Relaxed structures from a DFT study of TaNI2 adsorbed on N-terminated ε-TaN(10-11)

They can include metastable forms and reference structures, such as a clean host or a free molecule. Learned potentials proposed many of the starting structures, and made any amorphous part.

A slab (I2N49Ta49), relaxed in rev-vdW-DF2 with the first 56 atoms held:
100
Lattice="10.7408 0 0 0 10.4199 0 0 0 25" pbc="T T F"
N 3.712 1.023 6
N 9.083 3.628 6
N 3.712 6.233 6
N 9.083 8.838 6
Ta 5.541 0 6.553
Ta 0.17 2.605 6.553
Ta 5.541 5.21 6.553
Ta 0.17 7.815 6.553
Ta 2.224 0 6.961
N 7.594 0.559 6.961
Ta 7.594 2.605 6.961
N 2.224 3.164 6.961
Ta 2.224 5.21 6.961
N 7.594 5.769 6.961
Ta 7.594 7.815 6.961
N 2.224 8.374 6.961
Ta 9.648 0 7.369
Ta 4.277 2.605 7.369
Ta 9.648 5.21 7.369
Ta 4.277 7.815 7.369
N 0.735 1.023 7.922
N 6.106 3.628 7.922
N 0.735 6.233 7.922
N 6.106 8.838 7.922
N 5.292 1.023 8.447
N 10.662 3.628 8.447
N 5.292 6.233 8.447
N 10.662 8.838 8.447
Ta 7.12 0 9
Ta 1.75 2.605 9
Ta 7.12 5.21 9
Ta 1.75 7.815 9
Ta 3.803 0 9.408
N 9.174 0.559 9.408
Ta 9.174 2.605 9.408
N 3.803 3.164 9.408
Ta 3.803 5.21 9.408
N 9.174 5.769 9.408
Ta 9.174 7.815 9.408
N 3.803 8.374 9.408
Ta 0.486 0 9.816
Ta 5.857 2.605 9.816
Ta 0.486 5.21 9.816
Ta 5.857 7.815 9.816
N 2.315 1.023 10.369
N 7.685 3.628 10.369
N 2.315 6.233 10.369
N 7.685 8.838 10.369
N 6.872 1.023 10.894
N 1.501 3.628 10.894
N 6.872 6.233 10.894
N 1.501 8.838 10.894
Ta 8.7 0 11.447
Ta 3.33 2.605 11.447
Ta 8.7 5.21 11.447
Ta 3.33 7.815 11.447
N 0.023 0.577 11.805
Ta 5.385 5.205 11.85
Ta 0.009 2.606 11.858
N 5.385 3.163 11.858
N 0.01 5.755 11.864
Ta 0.023 7.798 11.863
N 5.384 8.378 11.86
Ta 5.393 10.416 11.851
Ta 2.086 10.411 12.247
Ta 7.444 2.615 12.276
Ta 2.059 5.202 12.269
Ta 7.439 7.816 12.27
N 3.92 1.022 12.796
N 9.248 3.629 12.816
N 3.893 6.232 12.793
N 9.275 8.83 12.796
N 8.432 0.987 13.317
N 3.033 8.799 13.345
N 3.024 3.596 13.352
N 8.414 6.205 13.372
Ta 10.389 10.39 13.843
Ta 4.984 2.622 13.949
Ta 10.345 5.166 13.938
Ta 4.964 7.856 13.931
N 1.655 0.573 14.256
Ta 1.463 2.582 14.285
N 6.973 3.229 14.286
Ta 6.838 5.227 14.261
N 1.614 5.791 14.321
Ta 1.472 7.809 14.289
N 6.974 8.434 14.278
Ta 6.956 0.032 14.439
Ta 3.734 0.042 14.612
Ta 3.712 5.254 14.595
Ta 9.011 2.464 14.716
Ta 9.027 7.856 14.667
N 5.338 1.01 15.182
N 10.691 3.53 15.158
N 5.347 6.207 15.158
N 0.013 8.845 15.237
N 8.182 1.131 16.046
Ta 9.513 10.273 16.452
I 8.342 7.904 17.459
I 0.95 0.84 17.733

A slab (I2N49Ta49), relaxed in rev-vdW-DF2 with the first 56 atoms held:
100
Lattice="10.7408 0 0 0 10.4199 0 0 0 25" pbc="T T F"
N 3.712 1.023 6
N 9.083 3.628 6
N 3.712 6.233 6
N 9.083 8.838 6
Ta 5.541 0 6.553
Ta 0.17 2.605 6.553
Ta 5.541 5.21 6.553
Ta 0.17 7.815 6.553
Ta 2.224 0 6.961
N 7.594 0.559 6.961
Ta 7.594 2.605 6.961
N 2.224 3.164 6.961
Ta 2.224 5.21 6.961
N 7.594 5.769 6.961
Ta 7.594 7.815 6.961
N 2.224 8.374 6.961
Ta 9.648 0 7.369
Ta 4.277 2.605 7.369
Ta 9.648 5.21 7.369
Ta 4.277 7.815 7.369
N 0.735 1.023 7.922
N 6.106 3.628 7.922
N 0.735 6.233 7.922
N 6.106 8.838 7.922
N 5.292 1.023 8.447
N 10.662 3.628 8.447
N 5.292 6.233 8.447
N 10.662 8.838 8.447
Ta 7.12 0 9
Ta 1.75 2.605 9
Ta 7.12 5.21 9
Ta 1.75 7.815 9
Ta 3.803 0 9.408
N 9.174 0.559 9.408
Ta 9.174 2.605 9.408
N 3.803 3.164 9.408
Ta 3.803 5.21 9.408
N 9.174 5.769 9.408
Ta 9.174 7.815 9.408
N 3.803 8.374 9.408
Ta 0.486 0 9.816
Ta 5.857 2.605 9.816
Ta 0.486 5.21 9.816
Ta 5.857 7.815 9.816
N 2.315 1.023 10.369
N 7.685 3.628 10.369
N 2.315 6.233 10.369
N 7.685 8.838 10.369
N 6.872 1.023 10.894
N 1.501 3.628 10.894
N 6.872 6.233 10.894
N 1.501 8.838 10.894
Ta 8.7 0 11.447
Ta 3.33 2.605 11.447
Ta 8.7 5.21 11.447
Ta 3.33 7.815 11.447
N 5.377 3.157 11.85
N 0.01 5.772 11.843
Ta 5.397 10.397 11.849
N 0.019 0.556 11.85
Ta 0.025 2.595 11.855
Ta 5.381 5.201 11.86
Ta 0.021 7.811 11.865
N 5.39 8.356 11.863
Ta 2.08 -0.001 12.26
Ta 7.427 2.597 12.263
Ta 2.067 5.196 12.288
Ta 7.454 7.83 12.28
N 3.916 1.014 12.788
N 9.257 3.611 12.785
N 3.886 6.224 12.826
N 9.273 8.851 12.807
N 8.421 1.01 13.335
N 3.048 8.81 13.332
N 3.069 3.607 13.355
N 8.394 6.21 13.357
Ta 10.357 0.028 13.919
Ta 4.977 2.601 13.93
Ta 10.266 5.202 13.865
Ta 5.001 7.816 13.933
Ta 6.839 5.168 14.243
Ta 6.87 0.003 14.271
N 1.658 0.582 14.311
Ta 1.551 2.582 14.273
N 6.994 3.152 14.336
N 1.569 5.777 14.349
Ta 1.51 7.828 14.271
N 7.024 8.421 14.327
Ta 3.731 0.028 14.597
Ta 9.074 2.615 14.596
Ta 3.686 5.206 14.715
Ta 9.125 7.817 14.668
N 5.407 6.177 15.124
N 0.05 8.86 15.117
N 5.373 0.964 15.164
N 0.031 3.573 15.216
N 9.995 6.274 15.725
Ta 0.664 5.106 16.339
I 3.099 5.929 17.472
I 10.41 4.115 18.648

A slab (I2N49Ta49), relaxed in rev-vdW-DF2 with the first 56 atoms held:
100
Lattice="10.7408 0 0 0 10.4199 0 0 0 25" pbc="T T F"
N 3.712 1.023 6
N 9.083 3.628 6
N 3.712 6.233 6
N 9.083 8.838 6
Ta 5.541 0 6.553
Ta 0.17 2.605 6.553
Ta 5.541 5.21 6.553
Ta 0.17 7.815 6.553
Ta 2.224 0 6.961
N 7.594 0.559 6.961
Ta 7.594 2.605 6.961
N 2.224 3.164 6.961
Ta 2.224 5.21 6.961
N 7.594 5.769 6.961
Ta 7.594 7.815 6.961
N 2.224 8.374 6.961
Ta 9.648 0 7.369
Ta 4.277 2.605 7.369
Ta 9.648 5.21 7.369
Ta 4.277 7.815 7.369
N 0.735 1.023 7.922
N 6.106 3.628 7.922
N 0.735 6.233 7.922
N 6.106 8.838 7.922
N 5.292 1.023 8.447
N 10.662 3.628 8.447
N 5.292 6.233 8.447
N 10.662 8.838 8.447
Ta 7.12 0 9
Ta 1.75 2.605 9
Ta 7.12 5.21 9
Ta 1.75 7.815 9
Ta 3.803 0 9.408
N 9.174 0.559 9.408
Ta 9.174 2.605 9.408
N 3.803 3.164 9.408
Ta 3.803 5.21 9.408
N 9.174 5.769 9.408
Ta 9.174 7.815 9.408
N 3.803 8.374 9.408
Ta 0.486 0 9.816
Ta 5.857 2.605 9.816
Ta 0.486 5.21 9.816
Ta 5.857 7.815 9.816
N 2.315 1.023 10.369
N 7.685 3.628 10.369
N 2.315 6.233 10.369
N 7.685 8.838 10.369
N 6.872 1.023 10.894
N 1.501 3.628 10.894
N 6.872 6.233 10.894
N 1.501 8.838 10.894
Ta 8.7 0 11.447
Ta 3.33 2.605 11.447
Ta 8.7 5.21 11.447
Ta 3.33 7.815 11.447
Ta 0.023 2.584 11.845
N 0.012 5.762 11.842
N 5.395 8.384 11.823
Ta 5.387 0.01 11.867
N 0.019 0.545 11.864
N 5.388 3.171 11.861
Ta 5.397 5.208 11.864
Ta 0.019 7.809 11.859
Ta 2.069 0.005 12.276
Ta 7.438 2.608 12.276
Ta 2.06 5.205 12.261
Ta 7.45 7.804 12.267
N 3.886 1.042 12.807
N 9.276 3.614 12.784
N 3.883 6.233 12.777
N 9.265 8.835 12.8
N 8.412 0.996 13.344
N 3.045 3.615 13.337
N 8.432 6.175 13.319
N 3.061 8.818 13.361
Ta 4.93 7.854 13.832
Ta 4.975 2.647 13.936
Ta 10.364 5.194 13.904
Ta 10.355 10.404 13.937
N 1.606 0.599 14.299
Ta 1.492 2.6 14.265
N 7.019 3.216 14.341
N 1.637 5.771 14.335
Ta 1.488 7.784 14.3
N 6.998 8.431 14.311
Ta 6.858 0.065 14.358
Ta 6.929 5.219 14.405
Ta 9.099 2.612 14.591
Ta 3.719 5.264 14.573
Ta 3.724 0.007 14.655
Ta 9.124 7.724 14.663
N 5.329 1.055 15.162
N 0.001 3.583 15.154
N 10.716 8.761 15.178
N 5.273 6.309 15.347
N 7.963 6.496 15.953
Ta 6.505 7.673 16.143
I 3.008 8.843 16.93
I 7.41 9.948 17.427

A slab (I2N49Ta49), relaxed in rev-vdW-DF2 with the first 56 atoms held:
100
Lattice="10.7408 0 0 0 10.4199 0 0 0 25" pbc="T T F"
N 3.712 1.023 6
N 9.083 3.628 6
N 3.712 6.233 6
N 9.083 8.838 6
Ta 5.541 0 6.553
Ta 0.17 2.605 6.553
Ta 5.541 5.21 6.553
Ta 0.17 7.815 6.553
Ta 2.224 0 6.961
N 7.594 0.559 6.961
Ta 7.594 2.605 6.961
N 2.224 3.164 6.961
Ta 2.224 5.21 6.961
N 7.594 5.769 6.961
Ta 7.594 7.815 6.961
N 2.224 8.374 6.961
Ta 9.648 0 7.369
Ta 4.277 2.605 7.369
Ta 9.648 5.21 7.369
Ta 4.277 7.815 7.369
N 0.735 1.023 7.922
N 6.106 3.628 7.922
N 0.735 6.233 7.922
N 6.106 8.838 7.922
N 5.292 1.023 8.447
N 10.662 3.628 8.447
N 5.292 6.233 8.447
N 10.662 8.838 8.447
Ta 7.12 0 9
Ta 1.75 2.605 9
Ta 7.12 5.21 9
Ta 1.75 7.815 9
Ta 3.803 0 9.408
N 9.174 0.559 9.408
Ta 9.174 2.605 9.408
N 3.803 3.164 9.408
Ta 3.803 5.21 9.408
N 9.174 5.769 9.408
Ta 9.174 7.815 9.408
N 3.803 8.374 9.408
Ta 0.486 0 9.816
Ta 5.857 2.605 9.816
Ta 0.486 5.21 9.816
Ta 5.857 7.815 9.816
N 2.315 1.023 10.369
N 7.685 3.628 10.369
N 2.315 6.233 10.369
N 7.685 8.838 10.369
N 6.872 1.023 10.894
N 1.501 3.628 10.894
N 6.872 6.233 10.894
N 1.501 8.838 10.894
Ta 8.7 0 11.447
Ta 3.33 2.605 11.447
Ta 8.7 5.21 11.447
Ta 3.33 7.815 11.447
N 0.016 0.554 11.848
N 5.376 3.153 11.846
N 0.012 5.777 11.841
Ta 5.398 10.398 11.849
Ta 0.026 2.596 11.861
Ta 5.383 5.201 11.861
Ta 0.021 7.82 11.866
N 5.39 8.357 11.859
Ta 7.433 2.598 12.263
Ta 2.063 5.2 12.283
Ta 7.45 7.827 12.277
Ta 2.073 10.417 12.266
N 3.912 1.014 12.782
N 9.255 3.628 12.781
N 3.891 6.233 12.8
N 9.264 8.846 12.806
N 8.418 1.005 13.337
N 3.06 8.809 13.336
N 3.059 3.575 13.4
N 8.397 6.213 13.354
Ta 10.347 0.038 13.918
Ta 4.996 2.586 13.904
Ta 10.258 5.225 13.871
Ta 5.005 7.812 13.924
N 1.66 0.565 14.317
Ta 1.487 2.563 14.302
N 7.011 3.166 14.33
Ta 6.846 5.176 14.252
N 1.627 5.815 14.32
Ta 1.504 7.888 14.333
N 7.017 8.407 14.333
Ta 6.87 10.412 14.269
Ta 3.738 0.001 14.582
Ta 9.116 2.633 14.584
Ta 3.717 5.188 14.664
Ta 9.111 7.825 14.678
N 10.729 8.901 15.144
N 5.376 0.978 15.16
N 5.387 6.166 15.157
N 10.732 3.629 15.335
N 9.997 6.299 15.732
Ta 0.883 5.287 16.152
I 3.011 3.394 16.932
I 2.431 7.434 17.194
